Relaxed surfaces of Ca4Ir6O19 (I23)

Miller indices refer to the conventional cell with roughly a = 9.2 Å. A slab's termination, or an adsorbate's site, needn't be the most stable one. Unless it was free, the lattice is the bulk crystal's, which may come from another functional.

A (100) slab with H added as an adsorbate (8 Ca, 1 H, 12 Ir and 38 O atoms, net moment 0.9 μB), relaxed in r2SCAN with the first 29 atoms held:
59
Lattice="9.0746 0 0 0 9.0746 0 0 0 24.7521" pbc="T T F"
O 0.116 2.985 6.293
O 8.959 6.089 6.293
Ir 0 4.537 7.157
O 7.149 4.507 7.26
O 1.925 4.567 7.26
O 4.537 4.537 7.522
Ca 1.242 1.539 7.916
Ca 7.833 7.535 7.916
O 3.215 0.041 8.685
O 5.86 9.034 8.685
O 3.029 2.633 8.813
O 0.007 3.283 8.8
Ir 6.017 4.487 8.75
Ir 3.058 4.588 8.75
O 9.068 5.792 8.8
O 6.046 6.442 8.813
Ir 4.578 1.473 8.944
O 6.148 2.568 8.901
O 2.927 6.507 8.901
Ir 4.496 7.602 8.944
O 0 0 8.963
O 4.537 4.537 10.095
Ca 7.711 1.246 10.29
Ir 0 4.537 10.272
Ca 1.364 7.829 10.29
O 1.918 4.52 10.353
O 7.157 4.555 10.353
O 4.511 1.562 10.811
O 4.564 7.513 10.811
O 0.018 6.105 11.409
O 9.036 2.982 11.469
O 6.467 0.005 11.843
O 2.639 9.053 11.827
Ir 4.55 0.01 11.977
Ca 3.163 3.32 12.043
Ca 5.855 5.831 11.96
O 0.01 9.056 12.122
Ir 0.061 2.98 13.344
O 4.545 4.588 13.334
Ir 9.063 5.925 13.265
O 7.491 7.034 13.315
O 1.547 7.09 13.308
O 4.549 1.353 13.405
O 1.625 1.877 13.407
O 4.591 7.786 13.439
Ir 1.508 9.03 13.446
O 7.582 1.824 13.521
O 1.353 4.511 13.518
Ir 7.606 8.947 13.46
O 7.801 4.433 13.642
Ca 5.812 3.05 14.331
Ca 3.331 6.181 14.399
O 0.028 8.9 14.666
O 2.688 8.83 14.935
Ir 4.563 0.105 14.998
O 6.456 8.872 14.96
O 4.684 1.598 15.986
O 4.508 7.557 16.168
H 5.435 7.391 16.385

A (100) slab with H added as an adsorbate (8 Ca, 1 H, 12 Ir and 38 O atoms, net moment 0.9 μB), relaxed in r2SCAN with the first 29 atoms held:
59
Lattice="9.0746 0 0 0 9.0746 0 0 0 24.7521" pbc="T T F"
O 0.116 2.985 6.293
O 8.959 6.089 6.293
Ir 0 4.537 7.157
O 7.149 4.507 7.26
O 1.925 4.567 7.26
O 4.537 4.537 7.522
Ca 1.242 1.539 7.916
Ca 7.833 7.535 7.916
O 3.215 0.041 8.685
O 5.86 9.034 8.685
O 3.029 2.633 8.813
O 0.007 3.283 8.8
Ir 6.017 4.487 8.75
Ir 3.058 4.588 8.75
O 9.068 5.792 8.8
O 6.046 6.442 8.813
Ir 4.578 1.473 8.944
O 6.148 2.568 8.901
O 2.927 6.507 8.901
Ir 4.496 7.602 8.944
O 0 0 8.963
O 4.537 4.537 10.095
Ca 7.711 1.246 10.29
Ir 0 4.537 10.272
Ca 1.364 7.829 10.29
O 1.918 4.52 10.353
O 7.157 4.555 10.353
O 4.511 1.562 10.811
O 4.564 7.513 10.811
O 0.032 6.103 11.416
O 9.043 2.98 11.458
O 6.454 0.007 11.842
O 2.627 9.064 11.833
Ca 5.861 5.814 11.941
Ir 4.539 0.01 11.982
Ca 3.167 3.298 12.015
O 9.068 9.07 12.121
Ir 0.044 3.01 13.332
O 4.535 4.576 13.303
Ir 9.046 5.955 13.275
O 1.528 7.123 13.342
O 7.475 7.056 13.294
O 4.547 1.358 13.407
O 1.613 1.912 13.384
Ir 1.486 9.068 13.448
O 7.564 1.85 13.481
O 4.555 7.798 13.462
Ir 7.583 8.967 13.463
O 1.33 4.535 13.554
O 7.771 4.456 13.603
Ca 5.81 3.063 14.324
Ca 3.323 6.143 14.354
O 0.007 8.956 14.668
O 2.655 8.935 14.941
O 6.438 8.893 14.946
Ir 4.545 0.12 15.002
O 4.709 1.61 15.997
O 4.412 7.577 16.203
H 3.692 7.781 16.814

A (100) slab (8 Ca, 12 Ir and 38 O atoms, net moment 1.4 μB), relaxed in r2SCAN with the first 29 atoms held:
58
Lattice="9.0746 0 0 0 9.0746 0 0 0 24.7521" pbc="T T F"
O 0.116 2.985 6.293
O 8.959 6.089 6.293
Ir 0 4.537 7.157
O 7.149 4.507 7.26
O 1.925 4.567 7.26
O 4.537 4.537 7.522
Ca 1.242 1.539 7.916
Ca 7.833 7.535 7.916
O 3.215 0.041 8.685
O 5.86 9.034 8.685
O 3.029 2.633 8.813
O 0.007 3.283 8.8
Ir 6.017 4.487 8.75
Ir 3.058 4.588 8.75
O 9.068 5.792 8.8
O 6.046 6.442 8.813
Ir 4.578 1.473 8.944
O 6.148 2.568 8.901
O 2.927 6.507 8.901
Ir 4.496 7.602 8.944
O 0 0 8.963
O 4.537 4.537 10.095
Ca 7.711 1.246 10.29
Ir 0 4.537 10.272
Ca 1.364 7.829 10.29
O 1.918 4.52 10.353
O 7.157 4.555 10.353
O 4.511 1.562 10.811
O 4.564 7.513 10.811
O 9.035 2.977 11.437
O 0.034 6.097 11.438
O 2.624 9.067 11.832
O 6.461 9.072 11.833
Ca 3.202 3.287 11.983
Ca 5.886 5.799 11.984
Ir 4.541 9.074 11.989
O 0.006 9.068 12.118
O 1.613 1.967 13.328
Ir 0.044 3.062 13.301
O 4.55 4.536 13.318
Ir 9.052 6.003 13.304
O 7.479 7.097 13.339
Ir 1.494 0.045 13.439
O 4.545 1.303 13.442
O 7.559 1.9 13.409
O 1.535 7.164 13.407
O 4.545 7.766 13.441
Ir 7.594 9.019 13.438
O 7.774 4.492 13.589
O 1.329 4.573 13.565
Ca 5.776 2.983 14.367
Ca 3.319 6.082 14.366
O 0.007 9.068 14.65
O 2.677 0.033 14.876
O 6.412 9.036 14.875
Ir 4.545 9.07 15.093
O 4.694 1.513 16.06
O 4.393 7.553 16.058

A (100) slab with O2H added as an adsorbate (8 Ca, 1 H, 12 Ir and 40 O atoms, net moment 1.4 μB), relaxed in r2SCAN with the first 29 atoms held:
61
Lattice="9.0746 0 0 0 9.0746 0 0 0 24.7521" pbc="T T F"
O 0.116 2.985 6.293
O 8.959 6.089 6.293
Ir 0 4.537 7.157
O 7.149 4.507 7.26
O 1.925 4.567 7.26
O 4.537 4.537 7.522
Ca 1.242 1.539 7.916
Ca 7.833 7.535 7.916
O 3.215 0.041 8.685
O 5.86 9.034 8.685
O 3.029 2.633 8.813
O 0.007 3.283 8.8
Ir 6.017 4.487 8.75
Ir 3.058 4.588 8.75
O 9.068 5.792 8.8
O 6.046 6.442 8.813
Ir 4.578 1.473 8.944
O 6.148 2.568 8.901
O 2.927 6.507 8.901
Ir 4.496 7.602 8.944
O 0 0 8.963
O 4.537 4.537 10.095
Ca 7.711 1.246 10.29
Ir 0 4.537 10.272
Ca 1.364 7.829 10.29
O 1.918 4.52 10.353
O 7.157 4.555 10.353
O 4.511 1.562 10.811
O 4.564 7.513 10.811
O 9.038 6.084 11.423
O 9.047 3.056 11.517
O 2.633 0.103 11.776
O 6.459 9.019 11.812
Ir 4.545 0.002 11.987
O 0.003 0.032 12.083
Ca 3.131 3.354 12.054
Ca 5.966 5.757 12.074
O 1.609 7.189 13.061
O 7.504 1.901 13.212
Ir 0.049 6.011 13.328
Ir 1.519 0.046 13.371
O 1.583 1.963 13.366
O 1.405 4.535 13.377
O 4.539 4.555 13.385
O 7.727 4.592 13.4
O 7.57 7.139 13.356
O 4.545 7.819 13.445
Ir 7.599 9.05 13.412
O 4.568 1.257 13.451
Ir 0.024 3.084 13.473
Ca 5.92 3.065 14.374
Ca 3.087 6.055 14.401
O 0.034 9.048 14.577
O 2.652 8.987 14.855
O 6.463 9.072 14.895
Ir 4.555 9.073 15.088
O 8.78 3.028 15.212
O 0.54 6.11 15.243
H 0.195 6.932 15.618
O 4.654 1.519 15.984
O 4.449 7.557 15.997

A (100) slab with O2H added as an adsorbate (8 Ca, 1 H, 12 Ir and 40 O atoms, net moment 0.1 μB), relaxed in r2SCAN with the first 29 atoms held:
61
Lattice="9.0746 0 0 0 9.0746 0 0 0 24.7521" pbc="T T F"
O 0.116 2.985 6.293
O 8.959 6.089 6.293
Ir 0 4.537 7.157
O 7.149 4.507 7.26
O 1.925 4.567 7.26
O 4.537 4.537 7.522
Ca 1.242 1.539 7.916
Ca 7.833 7.535 7.916
O 3.215 0.041 8.685
O 5.86 9.034 8.685
O 3.029 2.633 8.813
O 0.007 3.283 8.8
Ir 6.017 4.487 8.75
Ir 3.058 4.588 8.75
O 9.068 5.792 8.8
O 6.046 6.442 8.813
Ir 4.578 1.473 8.944
O 6.148 2.568 8.901
O 2.927 6.507 8.901
Ir 4.496 7.602 8.944
O 0 0 8.963
O 4.537 4.537 10.095
Ca 7.711 1.246 10.29
Ir 0 4.537 10.272
Ca 1.364 7.829 10.29
O 1.918 4.52 10.353
O 7.157 4.555 10.353
O 4.511 1.562 10.811
O 4.564 7.513 10.811
O 9.04 2.962 11.418
O 0.029 6.059 11.462
O 2.637 0.064 11.874
O 6.471 0.064 11.941
Ir 4.55 0.009 11.974
Ca 3.146 3.363 12.028
Ca 5.938 5.77 12.049
O 9.069 0.073 12.146
O 1.537 7.21 13.249
Ir 0.025 3.124 13.281
O 1.396 4.546 13.32
Ir 1.499 0.061 13.448
O 1.551 1.978 13.405
O 4.524 4.578 13.355
Ir 9.062 6.006 13.394
O 7.537 7.133 13.376
O 4.561 1.272 13.455
O 7.692 4.493 13.502
O 4.547 7.836 13.458
Ir 7.624 9.044 13.507
O 7.63 1.924 13.596
Ca 5.776 3.052 14.385
Ca 3.177 6.128 14.412
O 0.055 8.963 14.731
O 2.654 0.003 14.921
O 6.457 9.053 14.969
Ir 4.557 0.019 15.096
O 0.223 5.812 15.301
H 0.767 7.605 15.718
O 1.155 6.719 15.928
O 4.65 1.56 15.976
O 4.446 7.571 15.996

A (100) slab with O added as an adsorbate (8 Ca, 12 Ir and 39 O atoms, net moment 1.6 μB), relaxed in r2SCAN with the first 29 atoms held:
59
Lattice="9.0746 0 0 0 9.0746 0 0 0 24.7521" pbc="T T F"
O 0.116 2.985 6.293
O 8.959 6.089 6.293
Ir 0 4.537 7.157
O 7.149 4.507 7.26
O 1.925 4.567 7.26
O 4.537 4.537 7.522
Ca 1.242 1.539 7.916
Ca 7.833 7.535 7.916
O 3.215 0.041 8.685
O 5.86 9.034 8.685
O 3.029 2.633 8.813
O 0.007 3.283 8.8
Ir 6.017 4.487 8.75
Ir 3.058 4.588 8.75
O 9.068 5.792 8.8
O 6.046 6.442 8.813
Ir 4.578 1.473 8.944
O 6.148 2.568 8.901
O 2.927 6.507 8.901
Ir 4.496 7.602 8.944
O 0 0 8.963
O 4.537 4.537 10.095
Ca 7.711 1.246 10.29
Ir 0 4.537 10.272
Ca 1.364 7.829 10.29
O 1.918 4.52 10.353
O 7.157 4.555 10.353
O 4.511 1.562 10.811
O 4.564 7.513 10.811
O 9.036 2.953 11.393
O 9.004 6 11.536
O 2.654 0.075 11.784
O 6.492 9.058 11.86
Ir 4.564 0.008 11.984
Ca 3.222 3.395 11.983
O 0.023 0.076 12.11
Ca 6.029 5.842 12.061
O 1.623 7.226 13.095
Ir 0.065 3.107 13.241
O 1.629 1.992 13.299
O 1.436 4.528 13.344
O 4.593 4.604 13.343
Ir 1.548 0.077 13.393
O 4.593 1.275 13.446
O 7.586 1.948 13.435
O 7.576 7.145 13.434
Ir 0.083 6.036 13.501
O 4.578 7.828 13.456
Ir 7.638 9.061 13.457
O 7.828 4.51 13.673
Ca 5.822 3.058 14.388
Ca 3.177 6.108 14.355
O 0.076 0.039 14.604
O 2.68 0.011 14.872
O 6.483 0.048 14.937
Ir 4.583 0.016 15.095
O 0.555 6.115 15.219
O 4.669 1.554 15.983
O 4.452 7.573 15.996

A (100) slab (8 Ca, 12 Ir and 38 O atoms, net moment 0.5 μB), relaxed in r2SCAN with the first 29 atoms held:
58
Lattice="9.0746 0 0 0 9.0746 0 0 0 24.7521" pbc="T T F"
O 0.116 2.985 6.293
O 8.959 6.089 6.293
Ir 0 4.537 7.157
O 7.149 4.507 7.26
O 1.925 4.567 7.26
O 4.537 4.537 7.522
Ca 1.242 1.539 7.916
Ca 7.833 7.535 7.916
O 3.215 0.041 8.685
O 5.86 9.034 8.685
O 3.029 2.633 8.813
O 0.007 3.283 8.8
Ir 6.017 4.487 8.75
Ir 3.058 4.588 8.75
O 9.068 5.792 8.8
O 6.046 6.442 8.813
Ir 4.578 1.473 8.944
O 6.148 2.568 8.901
O 2.927 6.507 8.901
Ir 4.496 7.602 8.944
O 0 0 8.963
O 4.537 4.537 10.095
Ca 7.711 1.246 10.29
Ir 0 4.537 10.272
Ca 1.364 7.829 10.29
O 1.918 4.52 10.353
O 7.157 4.555 10.353
O 4.511 1.562 10.811
O 4.564 7.513 10.811
O 9.033 2.975 11.439
O 0.039 6.1 11.439
O 2.612 0.008 11.857
O 6.459 9.07 11.857
Ir 4.535 0.001 11.986
Ca 3.172 3.291 11.952
Ca 5.9 5.785 11.95
O 9.073 0.002 12.155
Ir 0.037 3.067 13.31
O 4.536 4.538 13.282
Ir 9.036 6.01 13.31
O 7.548 1.899 13.394
O 1.609 1.978 13.354
O 7.464 7.101 13.351
O 1.525 7.178 13.392
Ir 1.496 0.055 13.466
O 4.543 1.259 13.46
O 4.528 7.817 13.46
Ir 7.575 9.023 13.466
O 7.756 4.489 13.573
O 1.318 4.59 13.574
Ca 5.787 3.001 14.321
Ca 3.285 6.075 14.321
O 9.073 0 14.654
O 2.63 0.027 14.95
O 6.44 9.05 14.95
Ir 4.535 0.001 15.109
O 4.662 1.543 15.989
O 4.409 7.533 15.99

A (100) slab with CO added as an adsorbate (1 C, 8 Ca, 12 Ir and 39 O atoms, net moment 0.1 μB), relaxed in r2SCAN with the first 29 atoms held:
60
Lattice="9.0746 0 0 0 9.0746 0 0 0 24.7521" pbc="T T F"
O 0.116 2.985 6.293
O 8.959 6.089 6.293
Ir 0 4.537 7.157
O 7.149 4.507 7.26
O 1.925 4.567 7.26
O 4.537 4.537 7.522
Ca 1.242 1.539 7.916
Ca 7.833 7.535 7.916
O 3.215 0.041 8.685
O 5.86 9.034 8.685
O 3.029 2.633 8.813
O 0.007 3.283 8.8
Ir 6.017 4.487 8.75
Ir 3.058 4.588 8.75
O 9.068 5.792 8.8
O 6.046 6.442 8.813
Ir 4.578 1.473 8.944
O 6.148 2.568 8.901
O 2.927 6.507 8.901
Ir 4.496 7.602 8.944
O 0 0 8.963
O 4.537 4.537 10.095
Ca 7.711 1.246 10.29
Ir 0 4.537 10.272
Ca 1.364 7.829 10.29
O 1.918 4.52 10.353
O 7.157 4.555 10.353
O 4.511 1.562 10.811
O 4.564 7.513 10.811
O 9.049 2.967 11.403
O 0.001 5.999 11.541
O 2.637 0.04 11.807
O 6.465 0.025 11.832
Ir 4.549 0.01 11.981
Ca 3.217 3.339 11.951
Ca 6.017 5.82 11.965
O 0.016 0.064 12.115
O 1.621 1.999 13.286
Ir 0.057 3.117 13.264
O 4.589 4.575 13.278
O 1.58 7.223 13.253
O 7.495 7.173 13.263
Ir 1.525 0.084 13.417
O 4.57 1.279 13.442
O 7.582 1.938 13.363
Ir 7.599 9.061 13.435
O 4.557 7.84 13.454
O 1.373 4.535 13.624
Ir 0.004 6.042 13.57
O 7.769 4.467 13.674
Ca 5.831 3.043 14.334
Ca 3.276 6.088 14.273
O 0.031 0.043 14.609
O 6.473 0.031 14.929
O 2.647 0.057 14.905
Ir 4.559 0.028 15.09
C 9.042 6.294 15.397
O 4.679 1.563 15.978
O 4.424 7.57 15.976
O 9.016 6.41 16.538

A (100) slab with CO added as an adsorbate (1 C, 8 Ca, 12 Ir and 39 O atoms, net moment 1.9 μB), relaxed in r2SCAN with the first 29 atoms held:
60
Lattice="9.0746 0 0 0 9.0746 0 0 0 24.7521" pbc="T T F"
O 0.116 2.985 6.293
O 8.959 6.089 6.293
Ir 0 4.537 7.157
O 7.149 4.507 7.26
O 1.925 4.567 7.26
O 4.537 4.537 7.522
Ca 1.242 1.539 7.916
Ca 7.833 7.535 7.916
O 3.215 0.041 8.685
O 5.86 9.034 8.685
O 3.029 2.633 8.813
O 0.007 3.283 8.8
Ir 6.017 4.487 8.75
Ir 3.058 4.588 8.75
O 9.068 5.792 8.8
O 6.046 6.442 8.813
Ir 4.578 1.473 8.944
O 6.148 2.568 8.901
O 2.927 6.507 8.901
Ir 4.496 7.602 8.944
O 0 0 8.963
O 4.537 4.537 10.095
Ca 7.711 1.246 10.29
Ir 0 4.537 10.272
Ca 1.364 7.829 10.29
O 1.918 4.52 10.353
O 7.157 4.555 10.353
O 4.511 1.562 10.811
O 4.564 7.513 10.811
O 8.987 2.985 11.439
O 9.023 6.107 11.425
O 6.477 9.002 11.833
Ca 3.278 3.33 11.933
Ca 5.973 5.924 11.86
O 2.653 9.047 11.878
Ir 4.555 0.029 12.007
O 0.05 0.015 12.124
O 4.672 4.618 13.177
O 4.697 1.443 13.346
Ir 0.139 3.031 13.286
Ir 0.039 5.983 13.293
O 1.549 7.168 13.34
O 1.683 1.94 13.42
O 7.628 1.867 13.399
O 1.461 4.564 13.421
O 7.527 7.081 13.388
Ir 1.483 0.019 13.496
Ir 7.621 8.995 13.457
O 4.514 7.924 13.627
O 7.91 4.467 13.723
Ca 3.251 5.941 14.2
Ca 5.979 3.192 14.254
O 0.026 9.05 14.69
Ir 4.693 0.371 15.003
O 6.529 9.066 15.011
O 2.674 0.026 15.226
O 4.771 1.939 15.9
C 2.937 8.002 16.004
O 2.184 7.052 16.133
O 4.172 8.066 16.422

A (201) slab (24 Ca, 36 Ir and 114 O atoms), relaxed in r2SCAN:
174
Lattice="9.0746 0 0 0 20.2914 0 0 0 28.1392" pbc="T T F"
O 0.323 16.888 7.181
O 8.984 13.612 7.666
O 0.033 9.977 7.863
Ir 0.109 15.44 8.126
O 7.078 11.769 8.297
Ir 8.99 11.846 8.28
O 4.411 11.662 8.452
O 1.841 11.997 8.508
O 4.976 1.61 8.743
O 1.593 5.257 8.708
Ca 1.214 18.73 8.707
O 7.563 5.068 8.77
O 0.054 7.344 8.761
O 2.677 0.151 8.988
Ir 5.91 10.453 8.954
O 4.376 9.203 9.141
Ir 2.952 10.552 9.143
Ca 3.508 13.755 9.144
O 1.657 15.16 9.137
O 7.636 15.347 9.137
O 4.957 19.172 9.174
O 8.934 20.234 9.298
O 7.048 8.952 9.44
Ir 0.018 5.557 9.512
Ir 8.962 9.035 9.544
Ca 2.98 7.052 9.617
Ca 1.063 1.651 9.718
O 1.821 9.057 9.666
Ir 4.269 0.539 9.916
O 4.619 15.766 9.926
O 8.895 10.982 10.03
O 2.751 17.533 10.094
O 0.127 17.273 10.254
O 0.119 3.809 10.392
O 6.54 17.621 10.37
Ir 4.632 17.759 10.507
Ca 6.056 4.661 10.685
O 6.01 10.817 10.81
O 2.896 11.054 10.938
O 4.742 13.162 10.921
Ir 1.634 16.16 10.919
Ir 7.701 16.182 10.938
Ca 7.633 19.796 10.899
O 3.089 1.497 11.03
O 7.827 6.21 11.012
O 1.273 6.279 11.014
O 4.59 6.355 11.042
O 5.886 1.128 11.121
Ca 7.638 12.599 11.429
O 4.195 19.385 11.363
O 8.899 8.625 11.469
O 0.13 14.979 11.46
Ca 6.065 8.082 11.572
O 2.776 14.739 11.619
O 6.601 14.759 11.599
Ir 4.721 14.976 11.732
O 0.008 1.525 11.77
Ir 4.512 11.513 11.878
O 7.186 3.392 12.227
O 4.58 16.839 12.229
Ir 0.036 3.438 12.291
Ir 0.007 6.877 12.349
O 4.584 3.378 12.383
O 1.945 3.535 12.352
O 4.577 9.749 12.646
O 1.668 17.087 12.573
Ca 1.247 10.255 12.716
O 7.626 16.95 12.686
O 0.075 19.259 12.741
Ir 5.97 1.996 12.836
Ir 3.126 2.115 12.919
Ca 3.322 5.648 12.854
O 0.011 12.09 13.04
O 5.943 12.118 13.145
O 9.032 5.151 13.187
O 3.268 12.265 13.199
O 7.54 7.371 13.416
Ca 3.152 18.892 13.385
O 7.176 0.607 13.49
O 1.928 0.715 13.468
O 4.527 0.826 13.532
O 1.523 7.408 13.476
Ca 1.357 13.849 13.496
Ir 0.029 0.751 13.59
O 4.793 14.609 13.641
Ir 0.088 17.573 13.652
O 4.509 7.499 14.026
O 9.048 2.661 14.101
Ir 4.564 9.409 14.537
Ir 4.623 12.878 14.477
O 0.255 15.842 14.488
O 9.062 9.333 14.594
O 2.636 9.554 14.637
Ca 5.898 16.602 14.631
O 3.004 2.785 14.71
O 6.061 2.753 14.65
O 6.463 9.443 14.656
Ca 7.686 11.559 14.742
O 4.493 5.008 14.94
O 7.808 18.187 14.929
O 1.41 18.332 14.983
O 4.553 18.361 15.087
Ir 7.661 8.044 15.207
Ca 7.859 4.511 15.272
Ir 1.43 8.164 15.29
O 4.611 11.191 15.388
O 3.086 13.502 15.444
Ca 5.789 20.196 15.41
O 0.043 0.411 15.481
O 6.203 13.363 15.556
O 0.045 6.782 15.743
Ir 4.544 3.282 15.777
O 6.48 6.624 15.774
Ir 4.571 6.721 15.836
O 2.646 6.769 15.9
O 0.042 13.612 15.899
Ir 9.053 18.937 16.25
O 4.544 8.635 16.356
Ir 0.183 15.474 16.397
O 2.062 15.693 16.532
O 7.313 15.711 16.508
Ca 1.528 2.079 16.556
O 4.367 1.534 16.658
O 4.666 15.472 16.669
Ca 3.106 17.851 16.698
O 8.729 11.066 16.764
O 1.346 9.031 17.005
O 0.052 3.805 17.085
O 3.289 3.948 17.114
O 5.81 3.882 17.112
O 7.623 8.663 17.095
Ca 3.092 10.655 17.229
Ir 3.163 14.269 17.191
Ir 6.17 14.29 17.209
O 0.202 17.288 17.207
O 7.437 19.4 17.189
O 1.477 19.632 17.318
Ca 1.517 5.498 17.441
Ir 0.093 12.691 17.621
O 4.653 6.351 17.734
O 2.002 12.83 17.759
O 4.662 13.178 17.875
O 7.288 12.917 18.035
O 4.362 19.468 18.098
Ir 8.804 9.619 18.211
O 0.08 14.684 18.203
Ca 5.598 8.508 18.409
O 6.362 1.102 18.463
Ca 7.516 3.11 18.511
Ir 4.428 1.124 18.583
Ir 4.554 4.603 18.614
O 2.515 1.207 18.687
O 4.394 10.216 18.829
O 8.918 0.957 18.986
O 0.42 11.276 18.952
O 3.098 15.104 18.993
O 6.195 15.292 18.991
Ca 8.048 16.695 18.987
Ir 7.493 19.899 18.984
O 7.212 10.007 19.139
Ir 1.377 19.998 19.174
O 4.595 2.816 19.365
O 6.129 4.905 19.419
O 3.024 5.089 19.357
O 0.433 8.544 19.381
Ca 5.749 11.72 19.421
O 6.383 18.455 19.622
O 8.952 18.788 19.675
Ir 4.457 18.605 19.849
O 2.545 18.682 19.832
Ir 4.647 15.011 20.002
O 4.573 0.183 20.265
O 4.45 16.839 20.463
O 4.861 13.564 20.947

A (211) slab (24 Ca, 36 Ir and 114 O atoms), relaxed in r2SCAN with the first 70 atoms held:
174
Lattice="12.8334 0 0 0 15.7177 0 0 0 26.2293" pbc="T T F"
O 12.576 2.003 11.079
O 12.576 9.862 11.079
O 4.124 1.872 11.229
O 8.71 1.872 11.229
O 4.613 4.623 11.215
O 4.124 9.731 11.229
O 8.71 9.731 11.229
O 4.613 12.481 11.215
Ir 10.681 1.758 11.31
Ir 10.681 9.616 11.31
O 0 7.112 11.496
O 0 14.97 11.496
O 8.477 4.623 11.66
O 8.477 12.481 11.66
Ir 1.056 0.862 11.943
Ir 3.208 3.482 11.919
Ir 1.056 8.721 11.943
Ir 3.208 11.34 11.919
O 2.127 5.056 12.158
O 2.127 12.915 12.158
O 10.964 5.476 12.307
O 10.964 13.335 12.307
O 10.347 0.237 12.443
O 10.347 8.096 12.443
O 6.417 0 12.553
Ca 6.417 5.613 12.553
O 6.417 7.859 12.553
Ca 6.417 13.472 12.553
O 2.486 7.676 12.739
O 2.486 15.535 12.739
O 1.803 2.437 12.76
O 1.803 10.296 12.76
O 10.773 2.857 12.909
O 10.773 10.715 12.909
Ir 9.625 4.377 13.186
Ir 11.778 6.997 13.162
Ir 9.625 12.236 13.186
Ir 11.778 14.856 13.162
O 4.29 3.182 13.484
O 4.29 11.041 13.484
O 0 0.747 13.61
Ca 4.583 0.749 13.611
Ca 8.25 0.749 13.611
O 0 8.606 13.61
Ca 4.583 8.607 13.611
Ca 8.25 8.607 13.611
Ir 2.153 6.101 13.796
Ir 2.153 13.96 13.796
O 8.286 3.182 13.929
O 0.257 5.802 13.95
O 4.124 5.987 13.877
O 8.71 5.987 13.877
O 8.286 11.041 13.929
O 0.257 13.66 13.95
O 4.124 13.845 13.877
O 8.71 13.845 13.877
Ca 0 3.368 14.14
Ca 0 11.227 14.14
O 6.16 4.623 14.784
O 6.16 12.481 14.784
O 2.293 4.492 14.934
O 10.54 4.492 14.934
O 11.03 7.242 14.919
O 2.293 12.351 14.934
O 10.54 12.351 14.934
O 11.03 15.101 14.919
Ir 4.264 4.377 15.015
Ir 4.264 12.236 15.015
O 6.417 1.872 15.201
O 6.417 9.731 15.201
O 10.527 0.954 6.792
O 10.527 8.813 6.792
O 6.404 4.918 7.806
O 6.404 12.777 7.806
O 2.082 2.065 8.002
O 2.082 9.923 8.002
Ir 9.617 0.991 8.227
Ir 9.617 8.85 8.227
O 8.489 2.436 8.453
O 8.489 10.295 8.453
Ir 7.578 6.158 8.552
Ir 7.578 14.017 8.553
O 4.685 2.847 8.735
O 4.685 10.706 8.735
O 3.785 5.43 8.752
O 3.785 13.288 8.753
O 8.998 5.11 8.938
O 8.998 12.969 8.938
O 8.115 0.02 9.077
Ca 0.208 3.119 9.108
O 8.116 7.879 9.076
Ca 0.208 10.978 9.108
O 4.315 0.385 9.164
O 0.122 5.204 9.201
O 4.315 8.244 9.164
O 0.122 13.063 9.201
Ir 3.208 1.775 9.322
Ir 3.207 9.634 9.322
Ir 5.235 4.566 9.376
Ir 5.235 12.425 9.376
O 10.637 0.462 9.72
O 10.637 8.321 9.72
O 6.195 6.294 9.851
O 6.195 14.153 9.852
Ca 1.915 6.067 10.032
Ca 1.915 13.925 10.032
O 10.595 3.333 10.107
Ir 8.623 3.517 10.086
Ca 11.176 5.934 10.066
O 10.595 11.192 10.107
Ir 8.623 11.376 10.086
Ca 11.176 13.793 10.066
O 1.938 0.588 10.232
O 2.346 3.361 10.199
O 6.692 3.462 10.159
O 1.938 8.446 10.232
O 2.346 11.22 10.199
O 6.692 11.321 10.159
Ca 6.271 1.011 10.475
Ca 6.271 8.87 10.475
O 2.173 7.28 15.33
O 2.173 15.139 15.33
Ir 9.628 6.106 15.606
Ir 9.628 13.965 15.606
Ir 7.463 3.487 15.657
Ir 7.463 11.346 15.657
O 4.639 0.067 15.997
O 8.443 7.647 15.973
O 4.64 7.926 15.997
O 8.443 15.506 15.973
Ca 0.255 0.45 16.084
Ca 0.255 8.309 16.084
O 4.014 2.759 16.16
O 4.014 10.618 16.16
O 12.826 2.716 16.275
O 12.826 10.575 16.275
O 8.853 2.459 16.501
O 8.242 5.054 16.476
O 8.853 10.318 16.501
O 8.242 12.913 16.476
O 4.192 5.417 16.639
O 4.192 13.275 16.639
Ir 5.45 1.647 16.81
Ir 5.45 9.506 16.81
Ca 1.991 3.444 17.012
Ca 6.27 6.309 17.012
Ca 1.991 11.303 17.012
Ca 6.27 14.168 17.012
Ca 10.852 3.486 17.073
Ir 3.099 7.061 17.101
Ca 10.852 11.344 17.073
Ir 3.099 14.92 17.101
O 6.366 3.353 17.256
O 6.366 11.212 17.256
O 2.228 0.828 17.404
O 10.604 5.873 17.369
O 2.228 8.687 17.404
O 10.604 13.732 17.369
Ir 8.747 0.87 17.59
O 1.809 5.902 17.596
Ir 8.747 8.728 17.59
O 1.809 13.761 17.596
O 6.782 0.612 17.74
O 6.782 8.471 17.74
Ir 10.815 7.515 18.289
Ir 10.815 15.374 18.289
O 4.292 7.278 18.408
O 4.292 15.136 18.408
O 10.243 1.637 18.515
O 12.508 7.757 18.48
O 10.243 9.495 18.515
O 12.508 15.616 18.48
O 9 7.365 18.924
O 9 15.223 18.924
